Relaxed structures: P42/mnm MgH2(100) on Pa-3 ZnSe2(100)

6 cells of MgH2(100) on 2 of ZnSe2(100), with [001] along [011]; the film is strained by −0.6% and −0.9% in the plane and +0.8% along its normal. The learned potential PET-MAD placed the film on the substrate, for up to three pairs of terminations. DFT then relaxed up to 6 Å on each side of the interface, with the rest of the substrate held and the rest of the film rigid, and the same atoms of each slab alone.

The interface (108 H, 54 Mg, 64 Se and 32 Zn atoms), relaxed in r2SCAN+rVV10:
258
Lattice="6.2798 6.2798 0 -6.2798 6.2798 0 0 0 60.48" pbc="T T F"
Se -0.696 0.822 7.885
Se -2.44 3.956 7.882
Se 3.84 3.956 7.882
Se -0.696 7.102 7.885
Zn -2.92 6.321 8.847
Zn 3.36 6.321 8.847
Zn -0.212 3.19 8.853
Zn -0.212 9.47 8.853
Se 2.442 2.524 9.172
Se -5.579 5.669 9.174
Se 0.701 5.669 9.174
Se 2.442 8.804 9.172
Se -0.703 2.444 11.163
Se -2.431 5.583 11.163
Se 3.848 5.583 11.163
Se -0.703 8.723 11.163
Zn 3.076 3.109 11.679
Zn -6.205 6.249 11.681
Zn 0.075 6.249 11.681
Zn 3.076 9.389 11.679
Se 0.694 3.829 12.465
Se -3.827 6.971 12.464
Se 2.453 6.971 12.464
Se 0.694 10.109 12.465
Se -0.683 0.683 14.219
Se -2.457 3.823 14.219
Se 3.823 3.823 14.219
Se -0.683 6.963 14.219
Zn 0 3.14 14.902
Zn -3.14 6.28 14.902
Zn 3.14 6.28 14.902
Zn 0 9.42 14.902
Se 2.457 2.457 15.585
Se -5.597 5.597 15.585
Se 0.683 5.597 15.585
Se 2.457 8.736 15.585
Se -0.683 2.457 17.359
Se -2.457 5.596 17.359
Se 3.823 5.596 17.359
Se -0.683 8.737 17.359
Zn 0 0 18.042
Zn -3.14 3.14 18.042
Zn 3.14 3.14 18.042
Zn 0 6.28 18.042
Se 0.683 3.823 18.725
Se -3.823 6.963 18.725
Se 2.457 6.963 18.725
Se 0.683 10.103 18.725
Se -0.683 0.683 20.499
Se -2.457 3.823 20.499
Se 3.823 3.823 20.499
Se -0.683 6.963 20.499
Zn 0 3.14 21.182
Zn -3.14 6.28 21.182
Zn 3.14 6.28 21.182
Zn 0 9.42 21.182
Se 2.457 2.457 21.865
Se -5.597 5.597 21.865
Se 0.683 5.597 21.865
Se 2.457 8.736 21.865
Se -0.683 2.457 23.639
Se -2.457 5.596 23.639
Se 3.823 5.596 23.639
Se -0.683 8.737 23.639
Zn 0 0 24.322
Zn -3.14 3.14 24.322
Zn 3.14 3.14 24.322
Zn 0 6.28 24.322
Se 0.683 3.823 25.005
Se -3.823 6.963 25.005
Se 2.457 6.963 25.005
Se 0.683 10.103 25.005
Se -2.464 3.849 26.726
Se -0.691 0.709 26.784
Se -0.68 6.966 26.795
Se -2.447 10.095 26.757
Zn 0.01 9.455 27.43
Zn -0.059 3.21 27.487
Zn -3.076 6.254 27.533
Zn 3.239 6.202 27.569
Se 2.434 8.721 28.028
Se -3.819 8.732 28.123
Se 0.68 5.612 28.18
Se -5.611 5.671 28.191
Se -0.868 2.504 29.934
Se 3.71 5.646 30.009
Se -2.757 5.946 30.042
Se -0.37 8.593 30.001
Zn -3.108 3.591 30.109
Zn -2.699 9.563 30.145
Zn -0.433 6.046 30.556
Zn 5.99 6.242 30.564
Se 0.919 10.2 31.187
Se 0.491 3.869 31.269
H 0.13 0.633 32.178
Se 2.485 7.028 32.285
Se -3.046 8.467 32.331
H -0.677 6.357 32.52
H -2.605 3.974 32.719
H -1.945 9.24 32.956
H 4.714 4.841 33.064
Mg -2.177 5.629 33.451
Mg 0.86 2.499 33.559
Mg 5.024 6.576 33.562
H 2.105 7.692 33.623
Mg 2.1 9.81 33.597
Mg 3.022 4.713 33.766
Mg -0.035 7.529 33.781
H -0.817 2.032 34.311
H -3.92 5.318 34.338
H 0.326 9.293 34.334
H 1.346 4.169 34.415
H -1.708 7.155 34.649
H -1.212 4.651 34.944
H 3.625 6.143 34.893
H -4.48 7.845 35.039
H -0.156 12.018 34.972
H 2.892 8.891 35.118
H -2.379 9.865 35.12
H 0.887 6.7 35.164
Mg -0.672 10.355 35.818
Mg -1.681 3.009 35.864
Mg -4.819 6.13 35.868
Mg -2.721 8.189 35.926
Mg 0.41 5.051 35.952
Mg 2.571 7.14 36.056
H 0.018 3.351 36.717
H -1.002 8.653 36.749
H 1.056 10.687 36.688
H 2.06 5.452 36.844
H -3.167 6.527 36.776
H 4.227 7.672 36.84
H 0.536 0.762 37.306
H 2.633 2.848 37.331
H -2.6 3.942 37.29
H 4.719 4.985 37.285
H -0.537 6.011 37.304
H 1.587 8.098 37.343
Mg 1.993 9.793 38.15
Mg 0.952 2.443 38.166
Mg 3.056 4.529 38.176
Mg -2.201 5.599 38.171
Mg 5.147 6.643 38.174
Mg -0.106 7.699 38.165
H -0.724 2.035 39.029
H 1.37 4.129 39.029
H -3.863 5.175 39.029
H 3.463 6.222 39.029
H -1.77 7.269 39.029
H 0.323 9.362 39.029
H -1.25 4.655 39.561
H 0.843 6.748 39.561
H -4.39 7.795 39.561
H 2.936 8.842 39.561
H -2.297 9.888 39.561
H -0.204 11.982 39.561
Mg -1.664 2.98 40.42
Mg 0.43 5.073 40.42
Mg -4.804 6.12 40.42
Mg 2.523 7.166 40.42
Mg -2.71 8.213 40.42
Mg -0.617 10.306 40.42
H 0.016 3.396 41.276
H 2.109 5.49 41.276
H -3.124 6.536 41.276
H 4.202 7.583 41.276
H -1.031 8.63 41.276
H 1.063 10.723 41.276
H 0.534 0.784 41.808
H 2.627 2.877 41.808
H -2.606 3.924 41.808
H 4.721 4.97 41.808
H -0.513 6.017 41.808
H 1.581 8.11 41.808
Mg 0.952 2.457 42.672
Mg 3.045 4.55 42.672
Mg -2.188 5.597 42.672
Mg 5.138 6.644 42.672
Mg -0.095 7.69 42.672
Mg 1.998 9.784 42.672
H -0.724 2.035 43.535
H 1.37 4.129 43.535
H -3.863 5.175 43.535
H 3.463 6.222 43.535
H -1.77 7.269 43.535
H 0.323 9.362 43.535
H -1.25 4.655 44.066
H 0.843 6.748 44.066
H -4.39 7.795 44.066
H 2.936 8.842 44.066
H -2.297 9.888 44.066
H -0.204 11.982 44.066
Mg -1.664 2.98 44.925
Mg 0.43 5.073 44.925
Mg -4.804 6.12 44.925
Mg 2.523 7.166 44.925
Mg -2.71 8.213 44.925
Mg -0.617 10.306 44.925
H 0.016 3.396 45.781
H 2.109 5.49 45.781
H -3.124 6.536 45.781
H 4.202 7.583 45.781
H -1.031 8.63 45.781
H 1.063 10.723 45.781
H 0.534 0.784 46.313
H 2.627 2.877 46.313
H -2.606 3.924 46.313
H 4.721 4.97 46.313
H -0.513 6.017 46.313
H 1.581 8.11 46.313
Mg 0.952 2.457 47.177
Mg 3.045 4.55 47.177
Mg -2.188 5.597 47.177
Mg 5.138 6.644 47.177
Mg -0.095 7.69 47.177
Mg 1.998 9.784 47.177
H -0.728 2.042 48.017
H 1.365 4.135 48.017
H -3.868 5.182 48.017
H 3.458 6.229 48.017
H -1.775 7.275 48.017
H 0.319 9.369 48.017
H -1.25 4.658 48.561
H 0.844 6.751 48.561
H -4.389 7.798 48.561
H 2.937 8.845 48.561
H -2.296 9.891 48.561
H -0.203 11.985 48.561
Mg -1.666 2.981 49.416
Mg 0.427 5.074 49.416
Mg -4.806 6.121 49.416
Mg 2.521 7.168 49.416
Mg -2.712 8.214 49.416
Mg -0.619 10.308 49.416
H 0.061 3.347 50.209
H 2.154 5.44 50.209
H -3.079 6.487 50.209
H 4.247 7.533 50.209
H -0.986 8.58 50.209
H 1.108 10.673 50.209
H 0.61 0.703 50.887
H 2.703 2.797 50.887
H -2.53 3.843 50.887
H 4.796 4.89 50.887
H -0.437 5.937 50.887
H 1.657 8.03 50.887
Mg 0.877 2.53 51.695
Mg 2.97 4.623 51.695
Mg -2.263 5.67 51.695
Mg 5.064 6.716 51.695
Mg -0.17 7.763 51.695
Mg 1.924 9.856 51.695
H -0.575 1.887 52.659
H 1.518 3.981 52.659
H -3.715 5.027 52.659
H 3.612 6.074 52.659
H -1.621 7.121 52.659
H 0.472 9.214 52.659

The strained slab of P42/mnm MgH2(100) alone (108 H and 54 Mg atoms), relaxed in r2SCAN+rVV10:
162
Lattice="6.2798 6.2798 0 -6.2798 6.2798 0 0 0 33.6" pbc="T T F"
H 0.398 0.92 6.806
H 2.493 3.012 6.808
H -2.739 4.061 6.808
H 4.586 5.106 6.807
H -0.646 6.155 6.808
H 1.448 8.247 6.808
Mg 1.026 2.385 7.774
Mg 3.12 4.478 7.774
Mg -2.112 5.527 7.775
Mg 5.213 6.572 7.775
Mg -0.019 7.62 7.775
Mg 2.074 9.714 7.775
H -0.791 2.109 8.582
H 1.303 4.202 8.581
H -3.93 5.249 8.583
H 3.396 6.296 8.582
H -1.836 7.343 8.583
H 0.257 9.435 8.583
H -1.275 4.687 9.233
H 0.819 6.781 9.233
H -4.415 7.827 9.234
H 2.912 8.874 9.233
H -2.322 9.92 9.234
H -0.229 12.014 9.234
Mg -1.652 2.971 10.051
Mg 0.441 5.065 10.05
Mg -4.793 6.111 10.051
Mg 2.534 7.158 10.051
Mg -2.699 8.204 10.051
Mg -0.606 10.298 10.051
H 0.021 3.391 10.903
H 2.115 5.484 10.903
H -3.119 6.531 10.903
H 4.208 7.577 10.903
H -1.025 8.624 10.904
H 1.068 10.717 10.903
H 0.546 0.772 11.445
H 2.64 2.865 11.445
H -2.593 3.912 11.445
H 4.733 4.959 11.445
H -0.5 6.005 11.445
H 1.593 8.099 11.445
Mg 0.962 2.45 12.299
Mg 3.056 4.543 12.299
Mg -2.178 5.589 12.299
Mg 5.149 6.636 12.299
Mg -0.084 7.683 12.299
Mg 2.009 9.776 12.299
H -0.714 2.033 13.156
H 1.379 4.126 13.156
H -3.854 5.173 13.156
H 3.472 6.219 13.156
H -1.761 7.266 13.156
H 0.332 9.359 13.156
H -1.241 4.652 13.688
H 0.852 6.746 13.688
H -4.381 7.792 13.688
H 2.946 8.839 13.688
H -2.288 9.886 13.688
H -0.194 11.979 13.688
Mg -1.655 2.977 14.547
Mg 0.439 5.07 14.547
Mg -4.795 6.117 14.547
Mg 2.532 7.164 14.547
Mg -2.701 8.21 14.547
Mg -0.608 10.303 14.547
H 0.025 3.394 15.403
H 2.118 5.487 15.403
H -3.115 6.534 15.403
H 4.211 7.58 15.403
H -1.022 8.627 15.403
H 1.072 10.72 15.403
H 0.543 0.781 15.935
H 2.636 2.874 15.935
H -2.597 3.921 15.935
H 4.73 4.968 15.935
H -0.504 6.014 15.935
H 1.59 8.107 15.935
Mg 0.961 2.454 16.799
Mg 3.054 4.548 16.799
Mg -2.179 5.594 16.799
Mg 5.147 6.641 16.799
Mg -0.086 7.688 16.799
Mg 2.007 9.781 16.799
H -0.714 2.033 17.662
H 1.379 4.126 17.662
H -3.854 5.173 17.662
H 3.472 6.219 17.662
H -1.761 7.266 17.662
H 0.332 9.359 17.662
H -1.241 4.652 18.193
H 0.852 6.746 18.193
H -4.381 7.792 18.193
H 2.946 8.839 18.193
H -2.288 9.886 18.193
H -0.194 11.979 18.193
Mg -1.655 2.977 19.052
Mg 0.439 5.07 19.052
Mg -4.795 6.117 19.052
Mg 2.532 7.164 19.052
Mg -2.701 8.21 19.052
Mg -0.608 10.303 19.052
H 0.025 3.394 19.908
H 2.118 5.487 19.908
H -3.115 6.534 19.908
H 4.211 7.58 19.908
H -1.022 8.627 19.908
H 1.072 10.72 19.908
H 0.543 0.781 20.44
H 2.636 2.874 20.44
H -2.597 3.921 20.44
H 4.73 4.968 20.44
H -0.504 6.014 20.44
H 1.59 8.107 20.44
Mg 0.961 2.454 21.304
Mg 3.054 4.548 21.304
Mg -2.179 5.594 21.304
Mg 5.147 6.641 21.304
Mg -0.086 7.688 21.304
Mg 2.007 9.781 21.304
H -0.719 2.039 22.144
H 1.374 4.133 22.144
H -3.859 5.179 22.144
H 3.468 6.226 22.144
H -1.766 7.273 22.144
H 0.328 9.366 22.144
H -1.24 4.655 22.688
H 0.853 6.749 22.688
H -4.38 7.795 22.688
H 2.946 8.842 22.688
H -2.287 9.889 22.688
H -0.194 11.982 22.688
Mg -1.657 2.979 23.544
Mg 0.437 5.072 23.544
Mg -4.797 6.118 23.544
Mg 2.53 7.165 23.544
Mg -2.703 8.212 23.544
Mg -0.61 10.305 23.544
H 0.07 3.344 24.336
H 2.163 5.437 24.336
H -3.07 6.484 24.336
H 4.257 7.531 24.336
H -0.977 8.577 24.336
H 1.117 10.67 24.336
H 0.619 0.701 25.013
H 2.712 2.794 25.013
H -2.521 3.841 25.013
H 4.806 4.887 25.013
H -0.428 5.934 25.013
H 1.666 8.027 25.013
Mg 0.886 2.527 25.822
Mg 2.979 4.62 25.822
Mg -2.254 5.667 25.822
Mg 5.073 6.714 25.822
Mg -0.16 7.76 25.822
Mg 1.933 9.854 25.822
H -0.566 1.885 26.786
H 1.528 3.978 26.786
H -3.706 5.025 26.786
H 3.621 6.071 26.786
H -1.612 7.118 26.786
H 0.481 9.211 26.786
